Relaxed structures from a DFT study of Ge on As's site at the intrinsic stacking fault on (111) in GaAs (F-43m)

They can include metastable forms, forms that only their symmetry keeps from distorting, and reference structures, such as a clean host or a free molecule. Many lattices were held, and may come from another functional. Learned potentials proposed many of the starting structures, and made any amorphous part.

A periodic cell with the fault and a point defect at one site (95 As, 96 Ga and 1 Ge atoms, charge -1), relaxed in r2SCAN:
192
Lattice="12.0318 -6.9465 0 0 13.8931 0 0 0 26.2312" pbc="T T T"
As 6.018 -3.472 2.434
As 10.031 -3.475 2.43
As 4.021 -0.007 2.431
As 8.021 -0.002 2.434
As 2.005 3.486 2.431
As 6.01 3.47 2.43
As 10.024 3.475 2.434
As 0.003 6.948 2.434
As 4.008 6.948 2.434
As 8.021 6.944 2.434
As 12.02 6.94 2.431
As 2.005 10.425 2.431
Ga 8.024 -4.631 3.245
Ga 10.028 -1.159 3.245
Ga 2.005 -1.146 3.243
Ga 0.01 2.31 3.243
Ga 3.999 2.309 3.242
Ga 8.018 2.316 3.244
Ga 6.015 5.786 3.244
Ga 0.001 9.265 3.245
Ga 4.01 9.265 3.245
Ga 6.013 -1.156 3.257
Ga 2.005 5.785 3.257
Ga 10.03 5.791 3.257
As 8.023 -4.631 5.708
As 2.005 -1.158 5.707
As 6.02 -1.16 5.717
As 10.027 -1.158 5.708
As 0 2.316 5.707
As 4.01 2.316 5.707
As 8.019 2.315 5.707
As 2.005 5.794 5.717
As 6.014 5.788 5.707
As 10.022 5.787 5.717
As 0 9.264 5.707
As 4.01 9.264 5.708
Ga 10.029 -5.788 6.526
Ga 4.01 -2.314 6.526
Ga 8.024 -2.317 6.529
Ga 2.005 1.158 6.525
Ga 6.014 1.158 6.526
Ga 10.027 1.158 6.522
Ga 0.001 4.63 6.526
Ga 4.01 4.63 6.526
Ga 8.018 4.629 6.529
Ga 2.005 8.108 6.529
Ga 6.016 8.105 6.522
Ga 0.001 11.58 6.526
As 10.027 -5.788 8.985
As 4.01 -2.315 8.985
As 8.023 -2.316 8.987
As 2.005 1.158 8.984
As 6.016 1.158 8.985
As 10.026 1.158 8.981
As 0 4.631 8.985
As 4.011 4.631 8.985
As 8.019 4.63 8.987
As 2.006 8.107 8.987
As 6.016 8.105 8.981
As 0.001 11.578 8.985
Ga 6.016 -3.473 9.807
Ga 10.028 -3.473 9.812
Ga 0.001 0.001 9.808
Ga 4.011 0.001 9.809
Ga 8.022 0.001 9.807
Ga 2.006 3.474 9.809
Ga 6.015 3.473 9.811
Ga 10.027 3.474 9.807
Ga 0 6.947 9.807
Ga 4.011 6.947 9.807
Ga 8.021 6.948 9.807
Ga 2.006 10.422 9.812
As 6.015 -3.473 12.276
As 10.026 -3.473 12.279
As 0 0.001 12.277
As 4.01 0.001 12.278
As 8.021 0.001 12.276
As 2.005 3.474 12.277
As 6.016 3.474 12.279
As 10.027 3.473 12.276
As -0.001 6.947 12.275
As 4.012 6.947 12.276
As 8.021 6.948 12.276
As 2.005 10.42 12.279
Ga 10.026 -5.789 13.106
Ga 4.011 -2.315 13.106
Ga 8.019 -2.314 13.104
Ga 2.005 1.158 13.108
Ga 6.016 1.158 13.106
Ga 10.026 1.158 13.106
Ga 0 4.632 13.106
Ga 4.01 4.632 13.106
Ga 8.022 4.632 13.103
Ga 2.005 8.103 13.104
Ga 6.016 8.105 13.107
Ga -0.001 11.578 13.106
As 10.028 -5.787 15.571
As 4.011 -2.314 15.571
As 8.019 -2.313 15.569
As 2.006 1.159 15.573
As 6.016 1.16 15.571
As 10.027 1.159 15.572
As 0 4.632 15.571
As 4.012 4.632 15.571
As 8.025 4.634 15.568
As 2.006 8.102 15.569
As 6.017 8.106 15.573
As 0.001 11.579 15.571
Ga 6.016 -3.471 16.398
Ga 10.024 -3.47 16.391
Ga 0.001 0.001 16.399
Ga 4.012 0.001 16.399
Ga 8.021 0.002 16.397
Ga 2.006 3.475 16.399
Ga 6.021 3.477 16.392
Ga 10.029 3.475 16.397
Ga 0.001 6.946 16.397
Ga 4.012 6.946 16.397
Ga 8.023 6.949 16.397
Ga 2.006 10.417 16.392
As 6.014 -3.471 18.849
As 10.022 -3.47 18.84
As 0.002 0.002 18.849
As 4.008 0.002 18.849
As 8.019 0.002 18.849
As 2.006 3.471 18.848
As 6.021 3.477 18.84
As 10.029 3.475 18.849
As 0 6.945 18.849
As 4.011 6.944 18.849
As 8.024 6.948 18.849
As 2.005 10.415 18.84
Ga 8.021 -4.628 19.67
Ga 12.024 -4.626 19.67
Ga 6.012 -1.155 19.675
Ga 10.024 -1.157 19.67
Ga 4.019 2.321 19.671
Ga 8.023 2.319 19.67
Ga 2.006 5.785 19.674
Ga 6.019 5.789 19.67
Ga 10.03 5.792 19.674
Ga 0.002 9.261 19.67
Ga 4.009 9.26 19.67
Ga 2.006 12.727 19.671
As 8.022 -4.63 22.122
As 6.01 -1.154 22.127
As 10.026 -1.158 22.122
As 2.005 -1.149 22.111
As 0.008 2.312 22.111
As 4.003 2.311 22.111
As 8.02 2.316 22.123
As 2.005 5.782 22.126
As 6.016 5.787 22.123
As 10.033 5.793 22.127
As 0.001 9.263 22.122
As 4.01 9.263 22.123
Ga 10.035 -5.779 22.948
Ga 8.017 -2.312 22.941
Ga 12.029 -2.326 22.948
Ga 6.007 1.167 22.948
Ga 10.027 1.158 22.939
Ga 4.014 4.619 22.948
Ga 8.026 4.634 22.941
Ga 2.005 8.099 22.941
Ga 6.016 8.105 22.939
Ga 0.012 11.581 22.948
Ga 3.999 11.581 22.948
Ga 2.005 1.158 22.998
As 4.021 -2.312 25.403
As 8.023 -2.316 25.396
As 6.019 1.146 25.403
Ge 2.006 1.158 25.394
As 10.027 1.158 25.394
As 0.008 4.639 25.403
As 4.002 4.64 25.403
As 8.019 4.63 25.396
As 12.021 4.635 25.403
As 2.005 8.106 25.396
As 6.016 8.105 25.394
As 10.024 8.094 25.403
Ga 10.035 -3.478 26.197
Ga 0.049 0.028 26.189
Ga 3.964 0.028 26.189
Ga 8.023 0.003 26.202
Ga 12.029 0 26.202
Ga 2.005 3.419 26.189
Ga 6.008 3.469 26.196
Ga 10.028 3.471 26.202
Ga 4.014 6.947 26.202
Ga 8.02 6.95 26.202
Ga 2.006 10.429 26.197
Ga 6.015 10.418 26.202
